Relaxed structures from a DFT study of interstitial Cl at the basal ⟨a⟩ edge dislocation in Ru (P63/mmc)

They can include metastable forms and reference structures, such as a clean host or a free molecule. Learned potentials proposed many of the starting structures, and made any amorphous part.

The defect in the dipole's cell (ClRu744), relaxed in PBEsol with the first 492 atoms held:
745
Lattice="41.8698 0 0 0.0729 25.5336 2.3305 0 0 9.3219" pbc="T T T"
Ru 9.901 5.577 0.554
Ru 4.471 1.298 0.74
Ru 15.733 1.311 0.733
Ru 7.262 1.406 0.698
Ru 10.095 1.443 0.69
Ru 12.938 1.419 0.696
Ru 4.173 5.471 0.749
Ru 16.022 5.474 0.738
Ru 7.103 5.578 0.681
Ru 13.245 5.621 0.669
Ru 21.319 1.009 0.784
Ru 40.768 1.008 0.784
Ru 1.676 1.15 0.764
Ru 18.534 1.159 0.763
Ru 26.981 4.971 0.786
Ru 35.134 4.976 0.785
Ru 24.264 5.072 0.781
Ru 37.849 5.077 0.781
Ru 21.541 5.201 0.775
Ru 40.57 5.202 0.775
Ru 1.43 5.335 0.768
Ru 18.815 5.339 0.767
Ru 8.628 3.496 1.405
Ru 11.547 3.532 1.365
Ru 0.19 3.17 1.537
Ru 20.036 3.173 1.536
Ru 2.963 3.311 1.514
Ru 17.249 3.324 1.504
Ru 5.788 3.47 1.456
Ru 14.428 3.473 1.461
Ru 31.063 7.032 1.546
Ru 25.691 7.139 1.548
Ru 28.376 7.061 1.546
Ru 33.751 7.065 1.547
Ru 36.436 7.144 1.549
Ru 23.187 11.537 1.545
Ru 38.963 11.541 1.546
Ru 22.799 3.031 1.552
Ru 39.3 3.033 1.553
Ru 23.013 7.254 1.551
Ru 39.115 7.257 1.551
Ru 20.35 7.39 1.56
Ru 41.782 7.389 1.557
Ru 2.553 7.53 1.575
Ru 17.712 7.539 1.58
Ru 5.15 7.698 1.622
Ru 15.136 7.723 1.636
Ru 20.576 11.691 1.563
Ru 41.578 11.687 1.561
Ru 2.316 11.837 1.58
Ru 17.971 11.848 1.583
Ru 4.92 11.984 1.602
Ru 15.368 11.998 1.605
Ru 7.533 12.089 1.621
Ru 10.146 12.115 1.636
Ru 12.755 12.094 1.623
Ru 20.738 16.004 1.55
Ru 41.43 16 1.55
Ru 2.19 16.139 1.56
Ru 18.112 16.15 1.561
Ru 4.835 16.262 1.568
Ru 7.493 16.35 1.574
Ru 15.468 16.273 1.569
Ru 10.153 16.38 1.577
Ru 12.812 16.356 1.575
Ru 7.663 7.888 1.708
Ru 12.62 7.874 1.74
Ru 10.159 7.818 1.769
Ru 11.422 5.6 2.842
Ru 8.68 5.588 2.918
Ru 8.665 1.425 3.028
Ru 11.523 1.447 3.008
Ru 14.332 1.374 3.049
Ru 5.598 5.536 3.048
Ru 0.287 1.079 3.105
Ru 19.927 1.083 3.104
Ru 3.072 1.224 3.084
Ru 17.135 1.235 3.081
Ru 5.876 1.366 3.051
Ru 25.622 5.018 3.114
Ru 36.492 5.023 3.114
Ru 22.904 5.135 3.109
Ru 39.209 5.138 3.109
Ru 0.062 5.268 3.103
Ru 20.179 5.269 3.102
Ru 2.804 5.402 3.094
Ru 17.424 5.408 3.087
Ru 14.637 5.551 3.055
Ru 28.409 9.181 3.082
Ru 31.069 9.156 3.08
Ru 33.728 9.185 3.083
Ru 25.753 9.265 3.088
Ru 36.386 9.271 3.089
Ru 23.11 9.389 3.096
Ru 39.031 9.393 3.096
Ru 20.483 9.535 3.108
Ru 41.662 9.532 3.106
Ru 2.405 9.682 3.123
Ru 17.877 9.694 3.126
Ru 20.646 13.848 3.094
Ru 41.514 13.845 3.095
Ru 2.259 13.991 3.11
Ru 18.035 14.002 3.112
Ru 4.883 14.128 3.126
Ru 15.413 14.139 3.127
Ru 7.516 14.218 3.138
Ru 12.781 14.225 3.141
Ru 10.149 14.255 3.145
Ru 2.106 18.274 3.105
Ru 18.208 18.285 3.106
Ru 4.784 18.389 3.108
Ru 15.529 18.399 3.109
Ru 7.47 18.469 3.11
Ru 10.157 18.503 3.111
Ru 12.845 18.476 3.11
Ru 1.918 22.499 3.104
Ru 18.419 22.509 3.104
Ru 4.67 22.621 3.091
Ru 15.664 22.633 3.09
Ru 7.418 22.709 3.08
Ru 10.166 22.745 3.076
Ru 12.916 22.717 3.08
Ru 4.992 9.849 3.151
Ru 15.295 9.866 3.158
Ru 7.577 9.971 3.202
Ru 10.145 9.992 3.228
Ru 12.716 9.982 3.209
Ru 10.095 3.496 3.707
Ru 12.965 3.523 3.729
Ru 4.374 3.387 3.818
Ru 15.847 3.402 3.819
Ru 7.219 3.535 3.766
Ru 6.004 24.78 3.836
Ru 14.339 24.794 3.835
Ru 8.776 24.852 3.818
Ru 11.563 24.857 3.816
Ru 37.924 2.969 3.89
Ru 21.42 3.101 3.875
Ru 40.679 3.101 3.876
Ru 1.574 3.241 3.858
Ru 18.645 3.248 3.851
Ru 29.719 7.038 3.877
Ru 32.407 7.041 3.877
Ru 27.032 7.095 3.877
Ru 35.094 7.098 3.878
Ru 24.351 7.192 3.88
Ru 37.776 7.198 3.88
Ru 21.679 7.32 3.885
Ru 40.451 7.322 3.884
Ru 1.236 7.458 3.894
Ru 19.028 7.463 3.896
Ru 3.858 7.61 3.922
Ru 16.419 7.627 3.931
Ru 24.496 11.463 3.868
Ru 37.652 11.47 3.869
Ru 21.881 11.614 3.884
Ru 40.271 11.614 3.884
Ru 1.012 11.762 3.901
Ru 19.273 11.769 3.903
Ru 3.618 11.914 3.922
Ru 16.671 11.926 3.925
Ru 6.225 12.043 3.942
Ru 14.065 12.057 3.946
Ru 0.873 16.07 3.886
Ru 19.427 16.079 3.886
Ru 3.511 16.205 3.895
Ru 16.792 16.215 3.895
Ru 6.163 16.311 3.901
Ru 14.141 16.321 3.902
Ru 8.823 16.374 3.906
Ru 11.482 16.376 3.906
Ru 0.649 20.329 3.881
Ru 19.677 20.339 3.882
Ru 3.369 20.455 3.876
Ru 16.955 20.466 3.876
Ru 6.086 20.557 3.871
Ru 8.803 20.618 3.868
Ru 11.521 20.618 3.868
Ru 14.239 20.567 3.871
Ru 0.451 24.524 3.873
Ru 19.899 24.53 3.872
Ru 3.228 24.663 3.855
Ru 17.116 24.674 3.852
Ru 6.408 7.809 3.983
Ru 13.884 7.835 4.021
Ru 8.841 12.116 3.961
Ru 11.449 12.112 3.962
Ru 8.9 7.882 4.086
Ru 11.399 7.853 4.086
Ru 10.269 5.571 5.209
Ru 13.051 5.58 5.301
Ru 21.319 1.009 5.445
Ru 40.768 1.008 5.445
Ru 1.677 1.151 5.426
Ru 18.533 1.158 5.423
Ru 4.471 1.296 5.399
Ru 15.732 1.314 5.398
Ru 7.263 1.408 5.362
Ru 10.099 1.441 5.35
Ru 12.938 1.415 5.354
Ru 26.981 4.971 5.446
Ru 35.133 4.976 5.447
Ru 24.264 5.072 5.442
Ru 37.85 5.078 5.442
Ru 21.542 5.2 5.436
Ru 40.57 5.203 5.437
Ru 1.424 5.335 5.429
Ru 18.805 5.34 5.428
Ru 4.2 5.466 5.408
Ru 16.055 5.485 5.403
Ru 6.974 5.611 5.356
Ru 27.08 9.217 5.416
Ru 29.738 9.161 5.411
Ru 32.398 9.161 5.412
Ru 35.058 9.222 5.416
Ru 24.429 9.324 5.422
Ru 37.711 9.328 5.423
Ru 21.794 9.461 5.431
Ru 40.349 9.462 5.431
Ru 1.101 9.605 5.444
Ru 19.177 9.613 5.447
Ru 21.949 13.77 5.415
Ru 40.21 13.77 5.416
Ru 0.951 13.918 5.433
Ru 19.341 13.926 5.434
Ru 3.57 14.062 5.449
Ru 0.77 18.21 5.434
Ru 19.542 18.219 5.433
Ru 3.444 18.335 5.437
Ru 16.87 18.346 5.438
Ru 6.126 18.435 5.439
Ru 14.188 18.442 5.44
Ru 8.813 18.493 5.441
Ru 11.502 18.498 5.441
Ru 0.54 22.431 5.442
Ru 19.799 22.439 5.442
Ru 3.295 22.563 5.428
Ru 17.041 22.574 5.428
Ru 6.044 22.671 5.416
Ru 8.793 22.734 5.408
Ru 11.54 22.739 5.406
Ru 14.29 22.681 5.415
Ru 3.703 9.761 5.466
Ru 16.585 9.782 5.469
Ru 6.28 9.925 5.505
Ru 14.003 9.938 5.516
Ru 16.725 14.076 5.45
Ru 6.198 14.183 5.463
Ru 8.833 14.246 5.474
Ru 14.098 14.19 5.466
Ru 11.465 14.251 5.474
Ru 8.864 9.995 5.552
Ru 11.425 9.997 5.553
Ru 8.654 3.524 6.037
Ru 5.778 3.46 6.131
Ru 11.563 3.492 6.06
Ru 14.411 3.491 6.104
Ru 10.173 24.868 6.145
Ru 22.8 3.03 6.213
Ru 39.301 3.033 6.214
Ru 0.189 3.17 6.199
Ru 20.034 3.174 6.195
Ru 2.968 3.313 6.171
Ru 17.253 3.323 6.17
Ru 31.063 7.032 6.207
Ru 25.691 7.139 6.209
Ru 28.375 7.061 6.207
Ru 33.75 7.065 6.208
Ru 36.436 7.144 6.209
Ru 23.013 7.254 6.212
Ru 39.115 7.258 6.212
Ru 20.35 7.39 6.219
Ru 41.782 7.389 6.219
Ru 2.556 7.528 6.234
Ru 17.717 7.541 6.242
Ru 23.187 11.538 6.206
Ru 38.963 11.541 6.207
Ru 20.576 11.691 6.224
Ru 41.578 11.687 6.222
Ru 2.316 11.837 6.241
Ru 17.971 11.849 6.244
Ru 20.739 16.005 6.21
Ru 41.43 15.999 6.211
Ru 2.19 16.139 6.221
Ru 18.112 16.15 6.222
Ru 4.835 16.262 6.229
Ru 7.493 16.349 6.235
Ru 15.468 16.273 6.23
Ru 10.152 16.38 6.238
Ru 12.812 16.356 6.235
Ru 2.01 20.394 6.209
Ru 18.316 20.404 6.209
Ru 4.727 20.509 6.204
Ru 15.597 20.52 6.204
Ru 7.445 20.594 6.2
Ru 10.162 20.626 6.198
Ru 12.879 20.6 6.2
Ru 40.931 24.453 6.213
Ru 1.84 24.595 6.194
Ru 18.507 24.604 6.193
Ru 4.617 24.726 6.174
Ru 15.727 24.736 6.174
Ru 7.388 24.823 6.159
Ru 12.949 24.831 6.153
Ru 5.148 7.696 6.282
Ru 15.139 7.734 6.302
Ru 4.92 11.984 6.263
Ru 15.369 11.998 6.266
Ru 7.533 12.088 6.28
Ru 10.145 12.115 6.297
Ru 12.755 12.094 6.286
Ru 10.139 7.82 6.431
Ru 7.669 7.877 6.381
Ru 12.633 7.89 6.387
Ru 8.727 5.606 7.514
Ru 11.46 5.591 7.553
Ru 3.073 1.223 7.745
Ru 17.135 1.237 7.741
Ru 5.872 1.363 7.715
Ru 8.673 1.441 7.674
Ru 11.529 1.432 7.689
Ru 14.325 1.382 7.705
Ru 5.578 5.539 7.727
Ru 14.614 5.551 7.693
Ru 28.409 9.181 7.743
Ru 31.068 9.156 7.74
Ru 33.728 9.184 7.744
Ru 25.753 9.266 7.749
Ru 7.418 22.709 7.742
Ru 10.167 22.744 7.737
Ru 12.915 22.716 7.74
Ru 0.286 1.079 7.766
Ru 19.926 1.083 7.765
Ru 25.622 5.018 7.775
Ru 36.492 5.023 7.775
Ru 22.904 5.135 7.77
Ru 39.209 5.138 7.77
Ru 0.06 5.268 7.764
Ru 20.178 5.269 7.763
Ru 2.807 5.401 7.752
Ru 17.427 5.41 7.752
Ru 36.386 9.271 7.75
Ru 23.109 9.389 7.757
Ru 39.031 9.393 7.757
Ru 20.483 9.535 7.768
Ru 41.662 9.532 7.768
Ru 2.405 9.682 7.783
Ru 17.878 9.694 7.788
Ru 4.992 9.846 7.812
Ru 15.296 9.871 7.82
Ru 20.646 13.849 7.755
Ru 41.515 13.844 7.756
Ru 2.259 13.991 7.771
Ru 18.035 14.002 7.772
Ru 4.883 14.127 7.786
Ru 15.413 14.14 7.789
Ru 7.516 14.219 7.8
Ru 12.781 14.225 7.801
Ru 10.149 14.255 7.806
Ru 2.105 18.275 7.767
Ru 18.207 18.285 7.767
Ru 4.785 18.389 7.769
Ru 15.53 18.399 7.77
Ru 7.469 18.47 7.771
Ru 10.158 18.503 7.772
Ru 12.845 18.476 7.771
Ru 1.919 22.499 7.765
Ru 18.419 22.508 7.765
Ru 4.671 22.622 7.751
Ru 15.664 22.633 7.752
Ru 7.572 9.978 7.861
Ru 10.147 9.992 7.889
Ru 12.711 9.979 7.872
Ru 7.233 3.523 8.403
Ru 10.09 3.501 8.373
Ru 12.978 3.547 8.415
Ru 21.419 3.101 8.536
Ru 40.678 3.101 8.538
Ru 1.576 3.241 8.517
Ru 18.647 3.249 8.515
Ru 4.365 3.387 8.488
Ru 15.836 3.402 8.469
Ru 29.719 7.039 8.538
Ru 32.407 7.04 8.538
Ru 27.032 7.094 8.539
Ru 35.094 7.1 8.539
Ru 24.351 7.193 8.541
Ru 37.776 7.197 8.541
Ru 21.679 7.32 8.545
Ru 40.451 7.322 8.545
Ru 24.496 11.464 8.529
Ru 37.652 11.469 8.53
Ru 21.881 11.613 8.545
Ru 40.271 11.614 8.545
Ru 0.873 16.071 8.547
Ru 19.428 16.078 8.547
Ru 0.649 20.33 8.542
Ru 19.678 20.338 8.543
Ru 3.37 20.455 8.537
Ru 16.956 20.466 8.537
Ru 6.086 20.557 8.532
Ru 8.803 20.615 8.529
Ru 11.521 20.622 8.529
Ru 14.238 20.566 8.532
Ru 0.45 24.524 8.534
Ru 19.899 24.531 8.533
Ru 3.229 24.663 8.515
Ru 17.116 24.675 8.513
Ru 6.003 24.781 8.498
Ru 8.778 24.85 8.479
Ru 14.338 24.793 8.495
Ru 11.565 24.858 8.479
Ru 37.923 2.969 8.551
Ru 1.237 7.458 8.554
Ru 19.03 7.463 8.559
Ru 3.858 7.607 8.583
Ru 16.42 7.631 8.595
Ru 1.012 11.762 8.562
Ru 19.273 11.769 8.564
Ru 3.618 11.912 8.583
Ru 16.671 11.928 8.587
Ru 6.224 12.047 8.604
Ru 8.841 12.112 8.62
Ru 11.449 12.118 8.625
Ru 14.064 12.053 8.607
Ru 3.511 16.204 8.556
Ru 16.792 16.216 8.557
Ru 6.163 16.312 8.562
Ru 14.141 16.32 8.564
Ru 8.823 16.373 8.567
Ru 11.483 16.377 8.567
Ru 6.411 7.811 8.66
Ru 13.888 7.837 8.66
Ru 8.905 7.877 8.739
Ru 11.405 7.865 8.753
Ru 27.08 9.218 10.076
Ru 29.738 9.159 10.072
Ru 32.398 9.162 10.073
Ru 35.058 9.221 10.077
Ru 24.429 9.323 10.083
Ru 37.71 9.328 10.084
Ru 21.794 9.461 10.093
Ru 40.349 9.461 10.092
Ru 1.102 9.605 10.105
Ru 19.177 9.613 10.107
Ru 3.701 9.763 10.126
Ru 16.581 9.779 10.133
Ru 21.949 13.771 10.076
Ru 40.21 13.77 10.077
Ru 0.951 13.918 10.094
Ru 19.341 13.926 10.095
Ru 3.57 14.063 10.11
Ru 16.725 14.075 10.112
Ru 6.198 14.181 10.124
Ru 8.833 14.248 10.134
Ru 11.465 14.249 10.136
Ru 14.098 14.192 10.126
Ru 0.77 18.21 10.094
Ru 19.542 18.219 10.095
Ru 3.444 18.335 10.098
Ru 16.87 18.346 10.099
Ru 6.126 18.434 10.101
Ru 14.188 18.444 10.101
Ru 8.813 18.495 10.102
Ru 11.502 18.497 10.102
Ru 0.54 22.431 10.102
Ru 19.8 22.439 10.104
Ru 3.295 22.563 10.089
Ru 17.041 22.575 10.089
Ru 6.044 22.671 10.077
Ru 8.793 22.735 10.068
Ru 11.541 22.739 10.069
Ru 14.289 22.68 10.076
Ru 6.283 9.923 10.167
Ru 14.004 9.938 10.177
Ru 8.863 10.001 10.21
Ru 11.424 9.991 10.218
Ru 4.617 24.724 10.837
Ru 15.725 24.739 10.833
Ru 7.392 24.823 10.816
Ru 12.953 24.833 10.817
Ru 10.167 24.869 10.807
Ru 2.01 20.394 10.87
Ru 18.316 20.404 10.87
Ru 4.728 20.509 10.865
Ru 15.597 20.52 10.865
Ru 7.445 20.593 10.861
Ru 10.162 20.626 10.859
Ru 12.88 20.6 10.861
Ru 40.932 24.453 10.874
Ru 1.84 24.595 10.855
Ru 18.506 24.604 10.854
Ru 29.652 0.638 0.8
Ru 32.432 0.622 0.799
Ru 35.215 0.749 0.803
Ru 26.859 0.757 0.794
Ru 24.084 0.882 0.788
Ru 37.997 0.878 0.792
Ru 29.701 4.91 0.78
Ru 32.414 4.906 0.78
Ru 28.436 11.297 1.531
Ru 31.072 11.268 1.528
Ru 33.713 11.301 1.532
Ru 25.806 11.404 1.537
Ru 36.343 11.403 1.54
Ru 28.506 15.536 1.517
Ru 31.089 15.497 1.513
Ru 33.663 15.564 1.517
Ru 25.938 15.702 1.534
Ru 36.237 15.695 1.541
Ru 23.348 15.849 1.544
Ru 38.825 15.848 1.546
Ru 28.307 2.811 1.556
Ru 31.051 2.76 1.559
Ru 33.789 2.806 1.562
Ru 25.552 2.914 1.554
Ru 36.545 2.91 1.559
Cl 30.913 20.263 2.477
Ru 28.617 17.652 3.035
Ru 31.043 0.611 3.121
Ru 28.254 0.701 3.125
Ru 33.809 0.676 3.138
Ru 25.471 0.819 3.121
Ru 36.601 0.806 3.129
Ru 22.696 0.948 3.115
Ru 39.382 0.944 3.119
Ru 28.343 4.932 3.11
Ru 31.058 4.897 3.108
Ru 33.77 4.931 3.112
Ru 28.462 13.432 3.068
Ru 31.077 13.379 3.066
Ru 33.7 13.428 3.067
Ru 25.856 13.546 3.073
Ru 36.307 13.546 3.074
Ru 23.256 13.695 3.083
Ru 38.908 13.693 3.083
Ru 31.091 17.57 3.061
Ru 33.571 17.655 3.065
Ru 26.083 17.847 3.069
Ru 36.103 17.849 3.073
Ru 23.495 18.004 3.091
Ru 38.694 17.998 3.091
Ru 20.863 18.143 3.1
Ru 41.322 18.137 3.1
Ru 32.833 21.982 3.143
Ru 26.683 22.106 3.126
Ru 35.529 22.109 3.148
Ru 23.894 22.238 3.115
Ru 38.313 22.236 3.117
Ru 21.158 22.373 3.108
Ru 41.049 22.367 3.113
Ru 29.394 21.968 3.16
Ru 29.797 15.51 3.841
Ru 32.377 15.488 3.842
Ru 29.682 2.782 3.886
Ru 32.415 2.771 3.892
Ru 26.928 2.861 3.885
Ru 35.165 2.854 3.889
Ru 24.172 2.975 3.882
Ru 27.119 11.348 3.866
Ru 29.753 11.279 3.861
Ru 32.393 11.273 3.862
Ru 35.029 11.343 3.865
Ru 27.222 15.617 3.86
Ru 34.952 15.603 3.858
Ru 24.646 15.776 3.871
Ru 37.532 15.77 3.877
Ru 22.045 15.927 3.879
Ru 40.127 15.923 3.881
Ru 27.737 19.9 3.93
Ru 34.484 19.902 3.883
Ru 25.083 20.079 3.887
Ru 37.144 20.067 3.893
Ru 22.36 20.201 3.886
Ru 39.838 20.197 3.887
Ru 31.111 23.972 3.898
Ru 28.226 24.134 3.904
Ru 33.972 24.106 3.924
Ru 25.435 24.259 3.885
Ru 36.78 24.253 3.892
Ru 22.657 24.395 3.881
Ru 39.556 24.392 3.885
Ru 31.958 19.756 4.383
Ru 29.889 17.631 5.324
Ru 35.214 0.74 5.449
Ru 24.082 0.884 5.447
Ru 29.701 4.905 5.441
Ru 32.413 4.909 5.44
Ru 29.767 13.39 5.395
Ru 32.39 13.393 5.401
Ru 27.16 13.492 5.403
Ru 35.009 13.467 5.396
Ru 24.557 13.621 5.407
Ru 37.608 13.616 5.41
Ru 32.364 17.521 5.399
Ru 34.837 17.723 5.377
Ru 27.376 17.767 5.391
Ru 24.807 17.932 5.412
Ru 37.394 17.923 5.417
Ru 22.187 18.075 5.425
Ru 39.999 18.073 5.43
Ru 22.528 22.305 5.444
Ru 39.667 22.298 5.449
Ru 32.422 0.643 5.458
Ru 29.647 0.653 5.452
Ru 26.859 0.761 5.452
Ru 37.996 0.876 5.453
Ru 34.001 21.937 5.529
Ru 28.085 22.019 5.462
Ru 25.284 22.172 5.452
Ru 36.913 22.16 5.453
Ru 31.063 21.9 5.561
Ru 28.305 2.815 6.218
Ru 31.049 2.765 6.223
Ru 33.792 2.808 6.219
Ru 25.55 2.916 6.215
Ru 36.543 2.91 6.216
Ru 28.434 11.306 6.193
Ru 31.073 11.265 6.192
Ru 33.711 11.303 6.196
Ru 25.806 11.404 6.198
Ru 36.344 11.401 6.202
Ru 31.082 15.473 6.171
Ru 33.686 15.502 6.194
Ru 28.519 15.567 6.179
Ru 25.938 15.699 6.197
Ru 36.248 15.687 6.202
Ru 38.828 15.848 6.21
Ru 23.349 15.852 6.204
Ru 26.443 20.008 6.229
Ru 35.759 19.983 6.225
Ru 23.716 20.137 6.215
Ru 38.458 20.133 6.22
Ru 21.016 20.268 6.214
Ru 41.179 20.264 6.215
Ru 29.656 24.073 6.214
Ru 35.349 24.147 6.22
Ru 26.834 24.192 6.217
Ru 24.044 24.329 6.212
Ru 38.161 24.321 6.219
Ru 21.275 24.465 6.207
Ru 29.207 19.882 6.293
Ru 32.499 24.008 6.253
Ru 32.48 19.777 6.792
Ru 28.464 13.427 7.728
Ru 31.082 13.397 7.732
Ru 33.701 13.424 7.741
Ru 36.308 13.544 7.736
Ru 25.858 13.552 7.735
Ru 23.255 13.696 7.743
Ru 38.909 13.692 7.745
Ru 31.146 17.608 7.656
Ru 33.593 17.613 7.698
Ru 28.638 17.659 7.697
Ru 26.101 17.855 7.727
Ru 36.1 17.852 7.737
Ru 23.499 18.004 7.749
Ru 31.034 0.628 7.792
Ru 28.253 0.705 7.787
Ru 33.823 0.687 7.784
Ru 25.468 0.823 7.781
Ru 36.607 0.814 7.785
Ru 22.695 0.949 7.776
Ru 39.386 0.945 7.778
Ru 28.344 4.933 7.772
Ru 31.057 4.899 7.771
Ru 33.771 4.932 7.772
Ru 38.688 18.001 7.756
Ru 20.864 18.143 7.76
Ru 41.319 18.139 7.761
Ru 29.514 21.991 7.807
Ru 26.671 22.113 7.784
Ru 35.531 22.08 7.787
Ru 23.906 22.239 7.775
Ru 38.288 22.232 7.787
Ru 21.156 22.373 7.769
Ru 41.047 22.366 7.772
Ru 32.544 21.983 7.923
Ru 26.928 2.862 8.546
Ru 24.172 2.975 8.544
Ru 29.754 11.278 8.522
Ru 32.392 11.277 8.523
Ru 35.03 11.343 8.529
Ru 27.119 11.35 8.525
Ru 29.798 15.502 8.506
Ru 32.381 15.506 8.508
Ru 27.23 15.627 8.517
Ru 34.969 15.591 8.541
Ru 24.647 15.775 8.531
Ru 37.532 15.771 8.535
Ru 22.047 15.926 8.539
Ru 40.129 15.923 8.542
Ru 27.86 19.973 8.54
Ru 22.367 20.203 8.543
Ru 39.83 20.199 8.547
Ru 28.238 24.137 8.545
Ru 25.43 24.268 8.545
Ru 36.768 24.254 8.549
Ru 22.66 24.395 8.54
Ru 39.555 24.39 8.544
Ru 29.678 2.776 8.554
Ru 32.419 2.776 8.555
Ru 35.167 2.855 8.551
Ru 30.621 19.874 8.635
Ru 34.411 19.916 8.568
Ru 25.064 20.071 8.552
Ru 37.114 20.066 8.557
Ru 31.066 24.045 8.573
Ru 33.972 24.108 8.553
Ru 29.892 17.598 9.993
Ru 32.3 17.622 9.979
Ru 27.365 17.787 10.027
Ru 29.773 13.405 10.062
Ru 32.39 13.391 10.065
Ru 27.157 13.485 10.058
Ru 35.001 13.481 10.07
Ru 24.557 13.623 10.069
Ru 37.605 13.618 10.07
Ru 34.82 17.779 10.059
Ru 24.798 17.933 10.072
Ru 37.381 17.928 10.077
Ru 22.183 18.072 10.085
Ru 40 18.071 10.088
Ru 34.153 22.036 10.124
Ru 28.043 22.066 10.117
Ru 25.275 22.178 10.112
Ru 36.904 22.17 10.124
Ru 22.522 22.308 10.103
Ru 39.677 22.3 10.105
Ru 31.055 21.97 10.209
Ru 28.939 19.771 10.854
Ru 33.107 19.833 10.882
Ru 26.375 20.004 10.884
Ru 35.772 20.003 10.914
Ru 23.692 20.135 10.875
Ru 38.489 20.133 10.88
Ru 21.013 20.267 10.875
Ru 41.18 20.262 10.876
Ru 29.64 24.063 10.893
Ru 32.56 24.058 10.879
Ru 26.824 24.207 10.879
Ru 35.373 24.197 10.887
Ru 24.04 24.331 10.874
Ru 38.169 24.325 10.876
Ru 21.273 24.467 10.868
